Relaxed structures: Ru(0001) on ThO2(111) (fluorite structure)

The metal film is strained to fit the substrate, and the learned potential PET-MAD placed it. DFT then relaxed the substrate's upper half and the film's two nearest planes, with the rest of the film rigid.

The substrate's slab alone (24 O and 12 Th atoms), relaxed in r2SCAN+rVV10:
36
Lattice="3.9505 6.8425 0 -7.901 0 0 0 0 27.6443" pbc="T T F"
O -3.952 2.281 5.5
O -0.001 2.281 5.5
O -1.977 5.703 5.5
O 1.974 5.703 5.5
Th -5.928 1.142 6.263
Th -1.977 1.142 6.263
Th -3.953 4.563 6.263
Th -0.002 4.563 6.263
O -3.952 0 7.082
O -0.001 0 7.082
O -1.977 3.421 7.082
O 1.974 3.421 7.082
O -5.926 1.14 8.637
O -1.975 1.14 8.637
O -3.951 4.561 8.637
O 0 4.561 8.637
Th -3.951 0 9.46
Th 0 0 9.46
Th -1.975 3.421 9.46
Th 1.975 3.421 9.46
O -3.95 2.28 10.284
O 0 2.28 10.284
O -1.975 5.702 10.284
O 1.976 5.702 10.284
O -3.95 0.001 11.839
O 0.001 0.001 11.839
O -1.974 3.422 11.839
O 1.976 3.422 11.839
Th -3.95 2.282 12.657
Th 0 2.282 12.657
Th -1.975 5.703 12.657
Th 1.976 5.703 12.657
O -5.925 1.141 13.42
O -1.974 1.141 13.42
O -3.95 4.562 13.42
O 0.001 4.562 13.42

The strained film alone (36 Ru atoms), relaxed in r2SCAN+rVV10:
36
Lattice="3.9505 6.8425 0 -7.901 0 0 0 0 27.6443" pbc="T T F"
Ru -6.378 0.892 15.672
Ru -3.744 0.892 15.672
Ru -1.11 0.892 15.672
Ru -5.061 3.173 15.672
Ru -2.427 3.173 15.672
Ru 0.207 3.173 15.672
Ru -3.744 5.454 15.672
Ru -1.11 5.454 15.672
Ru 1.523 5.454 15.672
Ru -5.062 1.651 17.762
Ru -2.429 1.651 17.762
Ru 0.205 1.651 17.762
Ru -3.745 3.932 17.762
Ru -1.112 3.932 17.762
Ru 1.522 3.932 17.762
Ru -2.429 6.213 17.762
Ru 0.205 6.213 17.762
Ru 2.839 6.213 17.762
Ru -6.382 0.889 19.916
Ru -3.748 0.889 19.916
Ru -1.114 0.889 19.916
Ru -5.065 3.17 19.916
Ru -2.431 3.17 19.916
Ru 0.203 3.17 19.916
Ru -3.748 5.451 19.916
Ru -1.114 5.451 19.916
Ru 1.519 5.451 19.916
Ru -5.065 1.65 22.044
Ru -2.431 1.65 22.044
Ru 0.203 1.65 22.044
Ru -3.748 3.93 22.044
Ru -1.114 3.93 22.044
Ru 1.519 3.93 22.044
Ru -2.431 6.211 22.044
Ru 0.203 6.211 22.044
Ru 2.836 6.211 22.044
